Relaxed surfaces of Ge6Zr4Sc3Te (Pmmn)

Miller indices refer to the conventional cell with roughly a = 3.9 Å, b = 3.9 Å, c = 36.8 Å. A slab's termination, or an adsorbate's site, needn't be the most stable one. Unless it was free, the lattice is the bulk crystal's, which may come from another functional.

A (001) slab (12 Ge, 6 Sc, 2 Te and 8 Zr atoms), relaxed in r2SCAN+rVV10:
28
Lattice="3.8578 0 0 0 3.8791 0 0 0 48.9678" pbc="T T F"
Te 0.964 0.97 7.446
Sc 2.893 2.909 8.329
Sc 0.964 0.97 10.491
Ge 2.893 2.909 10.976
Ge 0.964 2.909 12.805
Zr 2.893 0.97 13.287
Zr 0.964 2.909 15.541
Ge 2.893 0.97 16.025
Ge 0.964 0.97 17.834
Sc 2.893 2.909 18.312
Zr 0.964 0.97 20.584
Ge 2.893 2.909 21.02
Ge 0.964 2.909 22.871
Zr 2.893 0.97 23.364
Zr 0.964 2.909 25.604
Ge 2.893 0.97 26.097
Ge 0.964 0.97 27.947
Zr 2.893 2.909 28.384
Sc 0.964 0.97 30.656
Ge 2.893 2.909 31.134
Ge 0.964 2.909 32.943
Zr 2.893 0.97 33.427
Zr 0.964 2.909 35.681
Ge 2.893 0.97 36.163
Ge 0.964 0.97 37.992
Sc 2.893 2.909 38.477
Sc 0.964 0.97 40.638
Te 2.893 2.909 41.522

A (111) slab (48 Ge, 24 Sc, 8 Te and 32 Zr atoms), relaxed in r2SCAN+rVV10:
112
Lattice="5.4708 0 0 -2.7203 36.8032 0 0 0 25.3969" pbc="T T F"
Ge 1.269 3.154 7.481
Ge 2.661 24.854 7.683
Zr 4.057 3.71 7.813
Ge 3.989 6.428 7.751
Sc 1.329 5.856 7.926
Ge -0.093 28.103 7.913
Zr 0 25.4 8.035
Te 4.096 16.518 8.08
Ge 1.232 13.136 8.218
Te 1.339 19.701 8.231
Zr 2.705 27.512 8.157
Sc 4.04 13.623 8.436
Ge 2.603 34.9 8.36
Ge 2.663 1.28 8.477
Sc 1.363 15.789 8.528
Ge -1.368 22.999 8.738
Zr -0.053 35.4 8.704
Zr 5.396 0.83 8.828
Sc -1.396 20.292 8.801
Ge -0.043 8.169 8.949
Sc 1.402 22.544 8.963
Ge 2.671 11.24 9.118
Ge 1.341 29.82 9.136
Zr 2.697 8.536 9.342
Ge -1.443 32.979 9.337
Zr -0.063 10.851 9.515
Sc -1.379 30.23 9.493
Zr 1.315 32.58 9.672
Zr 1.326 3.468 10.335
Ge 4.046 3.007 10.387
Sc 4.064 5.722 10.5
Ge 1.311 6.225 10.61
Ge -0.019 24.633 10.61
Zr 2.725 25.129 10.556
Zr -0.022 27.366 10.695
Ge 2.699 27.853 10.808
Sc 1.343 13.526 11.016
Ge 4.065 13.079 11.071
Sc 4.066 15.775 11.073
Zr 2.713 35.17 11.205
Te 1.332 16.529 11.258
Sc 1.31 19.998 11.28
Ge -0.043 34.663 11.262
Zr 2.68 0.594 11.404
Te -1.42 19.225 11.404
Ge -0.048 1.084 11.53
Sc -1.406 22.233 11.58
Ge 1.352 22.653 11.68
Zr -0.05 8.421 11.929
Ge 2.694 7.931 11.972
Zr 2.695 10.67 12.059
Ge -1.399 29.58 12.146
Sc 1.321 30.065 12.099
Ge -0.033 11.152 12.193
Zr -1.414 32.313 12.273
Ge 1.327 32.739 12.384
Ge 1.333 2.845 13.013
Zr 4.074 3.27 13.124
Ge 2.693 24.431 13.204
Sc 1.339 5.518 13.298
Ge 4.059 6.004 13.251
Zr -0.035 24.913 13.338
Ge -0.034 27.652 13.425
Zr 2.71 27.163 13.468
Ge 1.308 12.93 13.717
Sc 4.066 13.35 13.817
Ge 2.708 34.499 13.867
Te 4.08 16.358 13.992
Zr -0.02 34.99 13.993
Ge 2.703 0.92 14.135
Sc 1.35 15.585 14.117
Te 1.328 19.054 14.139
Zr 5.417 0.413 14.192
Sc -1.406 19.808 14.324
Ge -1.405 22.505 14.326
Sc 1.317 22.058 14.381
Ge -0.039 7.731 14.589
Zr 2.682 8.217 14.702
Zr -0.065 10.454 14.841
Ge 2.679 10.95 14.787
Ge 1.349 29.358 14.787
Sc -1.404 29.862 14.897
Ge -1.386 32.576 15.01
Zr 1.334 32.115 15.062
Zr 1.345 3.004 15.725
Sc 4.039 5.353 15.904
Zr 2.723 24.732 15.882
Ge 4.103 2.605 16.06
Zr -0.037 27.047 16.055
Ge 1.319 5.763 16.261
Ge -0.011 24.343 16.279
Sc 1.258 13.039 16.434
Ge 2.703 27.415 16.448
Sc 4.056 15.292 16.596
Zr 2.735 34.753 16.569
Zr 2.713 0.183 16.693
Ge 4.028 12.584 16.659
Sc 1.297 19.794 16.869
Ge -0.003 34.303 16.919
Ge 0.057 0.683 17.037
Sc -1.38 21.96 16.961
Zr -0.045 8.071 17.24
Te 1.321 15.882 17.166
Ge 1.428 22.447 17.179
Te 4.035 19.066 17.317
Zr 2.66 10.183 17.362
Ge 2.752 7.48 17.484
Sc 1.331 29.728 17.471
Ge -1.329 29.155 17.646
Zr -1.397 31.874 17.584
Ge -0.001 10.729 17.714
Ge 1.391 32.43 17.916

A (113) slab (48 Ge, 24 Sc, 8 Te and 32 Zr atoms), relaxed in r2SCAN+rVV10:
112
Lattice="5.4708 0 0 -2.6901 37.6076 0 0 0 25.1149" pbc="T T F"
Ge 1.245 12.331 7.546
Ge -0.125 7.246 7.711
Sc 4.054 12.787 7.835
Te 4.11 15.697 7.846
Ge 3.971 2.064 7.87
Zr 2.678 7.694 8.103
Ge -0.111 34.519 8.086
Ge 2.688 10.356 8.239
Sc 1.378 14.905 8.197
Zr 1.291 2.521 8.255
Ge -1.498 29.325 8.303
Te 1.33 18.966 8.366
Ge 1.308 5.238 8.465
Ge 2.628 24.188 8.455
Zr 2.704 34.974 8.498
Ge 5.366 0.056 8.6
Zr -0.046 9.873 8.563
Sc 1.311 29.809 8.603
Sc 4.076 4.724 8.693
Ge 1.325 32.51 8.847
Zr -0.037 24.651 8.872
Zr -0.055 37.172 8.905
Sc 4.064 19.499 8.996
Ge -0.039 27.341 9.013
Zr -1.384 32.009 9.107
Ge -1.403 22.186 9.26
Zr 2.703 26.82 9.281
Sc 1.374 21.707 9.431
Ge 4.081 11.9 10.376
Sc 1.349 12.355 10.366
Ge 2.714 6.673 10.563
Zr -0.006 7.18 10.579
Ge 1.297 1.514 10.726
Zr 4.046 1.968 10.732
Sc 4.068 14.57 10.721
Ge 2.72 33.898 10.938
Zr 0 34.406 10.946
Te 1.334 15.312 10.999
Zr 2.707 9.381 11.073
Ge 1.303 28.713 11.087
Sc -1.416 29.232 11.115
Sc 1.328 4.174 11.233
Ge -0.018 9.833 11.261
Ge -0.035 23.547 11.31
Zr 2.713 24.053 11.331
Ge 4.079 4.631 11.425
Te 4.041 18.056 11.425
Sc 1.299 18.856 11.412
Zr 2.712 36.593 11.424
Zr 1.34 31.414 11.642
Ge -0.019 37.055 11.615
Zr -0.055 26.239 11.814
Ge -1.389 31.836 11.815
Sc -1.422 21.035 11.977
Ge 2.692 26.7 11.99
Ge 1.332 21.438 12.142
Ge 1.328 11.395 12.973
Ge -0.032 6.133 13.125
Sc 4.082 11.797 13.138
Ge 4.049 0.997 13.3
Zr 2.715 6.593 13.301
Zr 1.32 1.419 13.473
Ge -0.011 33.385 13.499
Sc 1.361 13.977 13.703
Te 4.09 14.777 13.69
Ge -1.419 28.201 13.69
Zr 2.729 33.848 13.691
Zr -0.053 8.779 13.784
Ge 2.695 9.286 13.805
Ge 2.678 23 13.854
Sc 1.331 28.658 13.882
Sc 4.076 3.601 14
Ge 1.357 4.12 14.028
Zr -0.047 23.452 14.042
Te 1.326 17.52 14.116
Zr -0.03 36.034 14.169
Ge 2.721 36.542 14.177
Sc 4.063 18.262 14.394
Zr -1.386 30.864 14.383
Ge 1.363 31.319 14.389
Zr 2.666 25.652 14.536
Ge -0.054 26.16 14.552
Sc 1.311 20.478 14.749
Ge -1.421 20.932 14.739
Sc 1.285 11.126 15.684
Zr -0.043 6.013 15.834
Ge 4.063 10.647 15.855
Zr 4.044 0.823 16.008
Ge 2.699 5.491 16.102
Sc 4.066 13.334 16.119
Zr 2.697 8.182 16.243
Zr 0.025 33.268 16.21
Ge 1.335 0.323 16.268
Sc -1.416 28.109 16.422
Sc 1.349 3.024 16.512
Ge 2.765 32.777 16.515
Zr 2.706 22.96 16.552
Ge 1.352 27.594 16.65
Zr 2.736 35.466 16.617
Ge 0.032 8.645 16.66
Te 1.33 13.867 16.749
Ge 4.158 3.507 16.812
Sc 1.282 17.928 16.918
Ge -0.028 22.477 16.876
Zr 1.369 30.311 16.86
Zr -0.018 25.138 17.012
Ge 0.081 35.922 17.029
Ge -1.311 30.768 17.245
Te 4.021 17.135 17.269
Sc -1.394 20.046 17.28
Ge 2.785 25.587 17.404
Ge 1.415 20.501 17.569

A (112) slab (48 Ge, 24 Sc, 8 Te and 32 Zr atoms), relaxed in r2SCAN+rVV10 with the first 46 atoms held:
112
Lattice="5.4708 0 0 0.0302 37.1069 0 0 0 25.6885" pbc="T T F"
Ge 2.698 23.74 10.817
Sc 1.322 14.798 10.867
Zr 5.433 24.214 10.888
Te 4.058 15.588 10.985
Ge 5.418 6.959 11.081
Zr 2.683 7.435 11.152
Zr 2.698 26.445 11.22
Ge 5.433 26.922 11.291
Te 1.322 18.292 11.388
Zr 5.418 9.666 11.485
Sc 4.058 19.083 11.506
Ge 2.683 10.141 11.556
Ge 4.043 1.809 11.696
Zr 1.307 2.249 11.762
Sc 1.322 21.266 11.831
Ge 4.058 21.715 11.898
Sc 4.043 4.489 12.096
Ge 1.307 4.967 12.167
Ge 2.698 33.692 12.301
Zr 5.433 34.19 12.375
Zr 2.698 36.395 12.703
Ge 5.433 36.892 12.778
Ge 1.322 28.51 12.911
Sc 4.058 28.988 12.982
Ge 4.043 11.763 13.18
Sc 1.307 12.211 13.247
Zr 1.322 31.228 13.316
Ge 4.058 31.669 13.382
Ge 5.418 23.337 13.523
Sc 4.043 14.395 13.572
Zr 2.683 23.811 13.593
Te 1.307 15.185 13.69
Ge 2.668 6.556 13.787
Zr 5.403 7.032 13.858
Zr 5.418 26.042 13.926
Ge 2.683 26.518 13.997
Te 4.043 17.889 14.093
Zr 2.668 9.263 14.19
Sc 1.307 18.679 14.211
Ge 5.403 9.737 14.261
Ge 1.292 1.405 14.402
Zr 4.028 1.846 14.468
Sc 4.043 20.863 14.537
Ge 1.307 21.311 14.603
Sc 1.292 4.086 14.801
Ge 4.028 4.564 14.873
Ge 1.26 29.295 7.46
Ge 3.962 12.397 7.723
Sc 4.068 29.835 7.733
Te 1.355 15.787 7.877
Ge 4.023 32.578 7.908
Sc 1.296 12.875 7.967
Ge 5.37 24.164 7.993
Zr 1.337 31.953 8.101
Sc 4.092 15.011 8.222
Ge 2.593 7.295 8.27
Zr 2.702 24.659 8.339
Ge 2.723 27.358 8.321
Te 4.082 18.956 8.351
Zr 5.395 7.781 8.58
Ge 5.408 10.452 8.556
Zr 5.459 26.848 8.593
Ge 1.247 2.127 8.874
Zr 2.672 9.987 8.878
Sc 1.348 19.524 8.868
Ge 1.34 22.216 8.981
Zr 4.037 2.609 9.188
Ge 4.037 5.354 9.22
Sc 4.118 21.762 9.164
Ge 5.414 34.188 9.339
Sc 1.332 4.846 9.44
Zr 2.687 34.518 9.73
Ge 2.641 0.163 9.782
Zr 5.419 36.848 10.072
Ge 4.047 28.873 10.251
Sc 1.325 29.396 10.29
Ge 1.311 12.128 10.529
Sc 4.062 12.583 10.533
Zr 4.056 31.631 10.627
Ge 1.3 32.08 10.746
Ge 5.452 33.29 14.933
Zr 2.7 33.785 15.057
Zr 5.433 36 15.389
Ge 2.71 36.513 15.416
Sc 1.293 28.591 15.649
Sc 3.982 11.714 15.915
Ge 4.054 28.115 15.873
Zr 4.053 30.908 15.987
Ge 1.289 11.262 16.097
Sc 1.28 13.956 16.212
Zr 5.424 23.471 16.203
Ge 1.333 31.253 16.359
Zr 2.646 6.618 16.485
Ge 2.689 23.002 16.515
Zr 2.701 25.677 16.492
Zr 5.395 8.816 16.74
Te 4.018 14.522 16.728
Ge 5.387 6.116 16.758
Ge 0.027 26.168 16.806
Sc 4.008 18.443 16.862
Zr 1.277 1.436 17.094
Ge 2.728 9.311 17.085
Te 1.274 17.668 17.203
Sc 1.332 20.581 17.151
Ge 4.031 0.939 17.361
Sc 4.045 3.671 17.409
Ge 4.136 21.057 17.361
Ge 1.38 4.18 17.635
Zr 5.443 33.478 17.588
Ge 2.78 32.862 17.79
Zr 2.709 35.573 17.901
Ge 0.046 36.108 18.274

A (112) slab (48 Ge, 24 Sc, 8 Te and 32 Zr atoms), relaxed in r2SCAN+rVV10 with the first 40 atoms held:
112
Lattice="5.4708 0 0 0.0302 37.1069 0 0 0 26.032" pbc="T T F"
Sc 4.073 21.669 10.955
Ge 1.338 22.118 11.022
Sc 1.322 4.893 11.22
Ge 4.058 5.37 11.291
Ge 5.448 34.095 11.425
Zr 2.713 34.593 11.499
Zr 5.448 36.798 11.828
Ge 2.683 0.189 11.902
Ge 4.073 28.914 12.035
Sc 1.338 29.391 12.106
Ge 1.322 12.166 12.304
Sc 4.058 12.614 12.371
Zr 4.073 31.631 12.44
Ge 1.338 32.072 12.506
Ge 2.698 23.74 12.647
Sc 1.322 14.798 12.697
Zr 5.433 24.214 12.717
Te 4.058 15.588 12.814
Ge 5.418 6.959 12.911
Zr 2.683 7.435 12.982
Zr 2.698 26.445 13.05
Ge 5.433 26.922 13.121
Te 1.322 18.292 13.218
Zr 5.418 9.666 13.315
Sc 4.058 19.083 13.335
Ge 2.683 10.141 13.385
Ge 4.043 1.809 13.526
Zr 1.307 2.249 13.592
Sc 1.322 21.266 13.661
Ge 4.058 21.715 13.728
Sc 4.043 4.489 13.926
Ge 1.307 4.967 13.997
Ge 2.698 33.692 14.13
Zr 5.433 34.19 14.204
Zr 2.698 36.395 14.533
Ge 5.433 36.892 14.607
Ge 1.322 28.51 14.741
Sc 4.058 28.988 14.812
Ge 4.043 11.763 15.01
Sc 1.307 12.211 15.077
Ge 5.363 7.692 7.425
Te 1.365 19.542 7.368
Zr 2.693 8.228 7.779
Ge 2.644 10.93 7.892
Ge 3.981 2.526 7.999
Sc 4.106 20.174 7.98
Zr 5.452 10.319 8.102
Zr 1.299 3.012 8.345
Ge 1.332 5.76 8.338
Ge 3.982 22.787 8.317
Sc 1.322 22.254 8.361
Sc 4.092 5.246 8.564
Ge 2.624 34.496 8.615
Ge 5.378 0.574 8.901
Zr 5.435 34.986 8.947
Zr 2.647 0.101 9.208
Ge 1.251 29.318 9.267
Ge 4.088 12.502 9.387
Sc 4.057 29.818 9.496
Ge 4.067 32.542 9.535
Sc 1.387 12.892 9.68
Te 1.341 15.809 9.707
Ge 5.434 24.329 9.711
Zr 1.357 32.057 9.807
Sc 4.08 15.124 10.058
Zr 2.699 24.651 10.122
Ge 2.713 27.38 10.149
Ge 2.682 7.317 10.273
Zr 5.431 7.824 10.3
Te 4.061 18.674 10.391
Zr 5.458 26.934 10.416
Sc 1.323 19.496 10.465
Zr 2.697 10.03 10.642
Ge 5.422 10.516 10.758
Ge 1.287 2.194 10.868
Zr 4.038 2.635 10.867
Zr 1.342 31.246 15.165
Ge 4.093 31.687 15.164
Ge 5.429 23.364 15.274
Zr 2.683 23.851 15.39
Zr 5.393 6.947 15.616
Sc 4.058 14.384 15.567
Te 1.319 15.207 15.641
Zr 5.42 26.056 15.732
Ge 2.699 26.564 15.759
Ge 2.668 6.501 15.883
Zr 2.681 9.23 15.91
Sc 1.301 18.757 15.974
Zr 4.023 1.824 16.225
Ge 5.417 9.551 16.321
Te 4.039 18.071 16.325
Sc 3.993 20.989 16.352
Ge 1.314 1.339 16.497
Sc 1.323 4.062 16.536
Ge 1.292 21.378 16.645
Ge 4.129 4.563 16.765
Zr 2.734 33.78 16.824
Ge 5.473 33.307 17.131
Zr 5.446 36.001 17.085
Ge 2.786 36.491 17.417
Sc 1.288 28.635 17.468
Ge 1.398 11.093 17.715
Sc 4.058 11.626 17.671
Ge 4.048 28.12 17.694
Zr 4.082 30.869 17.687
Zr 5.399 23.562 17.93
Ge 1.399 31.354 18.033
Sc 1.274 13.707 18.052
Ge 2.737 22.95 18.14
Zr 2.687 25.653 18.253
Ge 5.488 26.189 18.607
Te 4.015 14.339 18.664

A (110) slab (48 Ge, 24 Sc, 8 Te and 32 Zr atoms), relaxed in r2SCAN+rVV10 with the first 56 atoms held:
112
Lattice="5.4708 0 0 0 36.7014 0 0 0 24.5738" pbc="T T F"
Zr 5.448 1.115 10.235
Ge 2.713 1.618 10.235
Ge 5.448 8.463 10.235
Zr 2.713 8.945 10.235
Zr 5.448 11.2 10.235
Ge 2.713 11.68 10.235
Ge 5.448 25.021 10.235
Zr 2.713 25.501 10.235
Zr 5.448 27.757 10.235
Ge 2.713 28.238 10.235
Ge 5.448 35.084 10.235
Zr 2.713 35.587 10.235
Ge 4.073 3.46 11.603
Zr 1.338 3.905 11.603
Sc 4.073 6.17 11.603
Ge 1.338 6.653 11.603
Ge 4.073 13.524 11.603
Sc 1.338 13.977 11.603
Sc 4.073 16.185 11.603
Te 1.338 16.984 11.603
Te 4.073 19.717 11.603
Sc 1.338 20.517 11.603
Sc 4.073 22.724 11.603
Ge 1.338 23.178 11.603
Ge 4.073 30.048 11.603
Sc 1.338 30.532 11.603
Zr 4.073 32.796 11.603
Ge 1.338 33.242 11.603
Zr 2.698 1.115 12.971
Ge 5.433 1.618 12.971
Ge 2.698 8.463 12.971
Zr 5.433 8.945 12.971
Zr 2.698 11.2 12.971
Ge 5.433 11.68 12.971
Ge 2.698 25.021 12.971
Zr 5.433 25.501 12.971
Zr 2.698 27.757 12.971
Ge 5.433 28.238 12.971
Ge 2.698 35.084 12.971
Zr 5.433 35.587 12.971
Ge 1.322 3.46 14.338
Zr 4.058 3.905 14.338
Sc 1.322 6.17 14.338
Ge 4.058 6.653 14.338
Ge 1.322 13.524 14.338
Sc 4.058 13.977 14.338
Sc 1.322 16.185 14.338
Te 4.058 16.984 14.338
Te 1.322 19.717 14.338
Sc 4.058 20.517 14.338
Sc 1.322 22.724 14.338
Ge 4.058 23.178 14.338
Ge 1.322 30.048 14.338
Sc 4.058 30.532 14.338
Zr 1.322 32.796 14.338
Ge 4.058 33.242 14.338
Ge 5.372 1.639 7.392
Ge 2.666 8.403 7.403
Ge 5.402 11.683 7.384
Ge 2.666 25.018 7.384
Ge 5.401 28.298 7.403
Ge 2.637 35.062 7.392
Zr 2.706 1.066 7.654
Zr 5.461 8.988 7.651
Zr 2.739 11.106 7.656
Zr 0.003 25.595 7.656
Zr 2.726 27.714 7.651
Zr 5.442 35.636 7.654
Te 4.105 16.79 8.497
Te 1.37 19.911 8.497
Ge 1.35 3.438 8.592
Ge 4.108 6.628 8.608
Ge 1.374 13.459 8.644
Ge 4.11 23.242 8.644
Ge 1.373 30.073 8.608
Ge 4.086 33.263 8.592
Zr 4.102 3.837 8.907
Sc 1.394 6.178 8.894
Sc 4.148 13.887 8.889
Sc 1.372 16.148 8.931
Sc 4.108 20.553 8.931
Sc 1.412 22.814 8.889
Sc 4.129 30.523 8.894
Zr 1.366 32.865 8.907
Zr 5.427 1.17 15.644
Zr 2.661 8.882 15.647
Zr 5.43 11.185 15.617
Zr 2.694 25.516 15.617
Zr 5.397 27.82 15.647
Zr 2.692 35.531 15.644
Ge 2.698 1.563 15.978
Ge 5.403 8.469 15.971
Ge 2.695 11.571 15.974
Ge 5.431 25.131 15.974
Ge 2.667 28.232 15.971
Ge 5.434 35.139 15.978
Zr 1.312 3.948 16.92
Zr 4.047 32.753 16.92
Sc 4.05 6.103 16.961
Sc 1.336 13.866 16.972
Sc 4.022 16.027 16.995
Sc 1.287 20.674 16.995
Sc 4.072 22.835 16.972
Sc 1.315 30.598 16.961
Ge 1.388 6.672 17.135
Ge 4.143 13.364 17.107
Ge 1.407 23.337 17.107
Ge 4.123 30.03 17.135
Ge 4.096 3.36 17.173
Ge 1.36 33.341 17.173
Te 1.289 16.731 17.447
Te 4.025 19.971 17.447

A (110) slab (48 Ge, 24 Sc, 8 Te and 32 Zr atoms), relaxed in r2SCAN+rVV10 with the first 56 atoms held:
112
Lattice="5.4708 0 0 0 36.7014 0 0 0 27.3092" pbc="T T F"
Ge 4.073 3.46 11.603
Zr 1.338 3.905 11.603
Sc 4.073 6.17 11.603
Ge 1.338 6.653 11.603
Ge 4.073 13.524 11.603
Sc 1.338 13.977 11.603
Sc 4.073 16.185 11.603
Te 1.338 16.984 11.603
Te 4.073 19.717 11.603
Sc 1.338 20.517 11.603
Sc 4.073 22.724 11.603
Ge 1.338 23.178 11.603
Ge 4.073 30.048 11.603
Sc 1.338 30.532 11.603
Zr 4.073 32.796 11.603
Ge 1.338 33.242 11.603
Zr 2.698 1.115 12.971
Ge 5.433 1.618 12.971
Ge 2.698 8.463 12.971
Zr 5.433 8.945 12.971
Zr 2.698 11.2 12.971
Ge 5.433 11.68 12.971
Ge 2.698 25.021 12.971
Zr 5.433 25.501 12.971
Zr 2.698 27.757 12.971
Ge 5.433 28.238 12.971
Ge 2.698 35.084 12.971
Zr 5.433 35.587 12.971
Ge 1.322 3.46 14.338
Zr 4.058 3.905 14.338
Sc 1.322 6.17 14.338
Ge 4.058 6.653 14.338
Ge 1.322 13.524 14.338
Sc 4.058 13.977 14.338
Sc 1.322 16.185 14.338
Te 4.058 16.984 14.338
Te 1.322 19.717 14.338
Sc 4.058 20.517 14.338
Sc 1.322 22.724 14.338
Ge 4.058 23.178 14.338
Ge 1.322 30.048 14.338
Sc 4.058 30.532 14.338
Zr 1.322 32.796 14.338
Ge 4.058 33.242 14.338
Zr 5.418 1.115 15.706
Ge 2.683 1.618 15.706
Ge 5.418 8.463 15.706
Zr 2.683 8.945 15.706
Zr 5.418 11.2 15.706
Ge 2.683 11.68 15.706
Ge 5.418 25.021 15.706
Zr 2.683 25.501 15.706
Zr 5.418 27.757 15.706
Ge 2.683 28.238 15.706
Ge 5.418 35.084 15.706
Zr 2.683 35.587 15.706
Ge 5.348 1.649 7.419
Ge 2.612 35.053 7.419
Zr 2.684 1.055 7.707
Zr 5.419 35.646 7.707
Ge 1.33 3.442 8.6
Ge 4.066 33.26 8.6
Ge 3.975 6.692 8.82
Ge 1.24 30.009 8.82
Zr 4.086 3.892 8.944
Zr 1.351 32.81 8.944
Sc 1.309 6.159 8.966
Sc 4.045 30.542 8.966
Ge 5.428 8.505 9.962
Ge 2.693 28.197 9.962
Ge 2.613 11.721 10.144
Ge 5.348 24.98 10.144
Zr 5.438 1.118 10.251
Ge 2.687 1.638 10.298
Zr 2.697 8.948 10.316
Zr 5.433 27.754 10.316
Ge 5.423 35.064 10.298
Zr 2.703 35.583 10.251
Zr 5.408 11.183 10.381
Zr 2.673 25.518 10.381
Zr 1.326 3.867 16.948
Zr 4.061 32.835 16.948
Sc 4.043 6.115 17.013
Ge 4.056 13.482 17.032
Ge 1.321 23.219 17.032
Sc 1.307 30.587 17.013
Sc 1.31 13.929 17.109
Sc 4.045 22.772 17.109
Ge 4.109 3.339 17.17
Sc 4.062 16.165 17.229
Te 1.325 16.977 17.174
Te 4.06 19.724 17.174
Sc 1.327 20.536 17.229
Ge 1.373 33.362 17.17
Ge 1.337 6.577 17.313
Ge 4.073 30.124 17.313
Zr 5.445 8.875 18.301
Zr 2.695 11.099 18.326
Zr 5.431 25.602 18.326
Zr 2.709 27.827 18.301
Ge 2.777 8.351 18.536
Ge 0.041 28.35 18.536
Ge 5.43 11.508 18.713
Ge 2.694 25.194 18.713
Sc 4.072 13.785 19.693
Sc 1.336 22.917 19.693
Sc 1.281 15.915 19.796
Sc 4.017 20.786 19.796
Ge 1.409 13.266 19.855
Ge 4.144 23.436 19.855
Te 4.021 16.632 20.291
Te 1.285 20.07 20.291
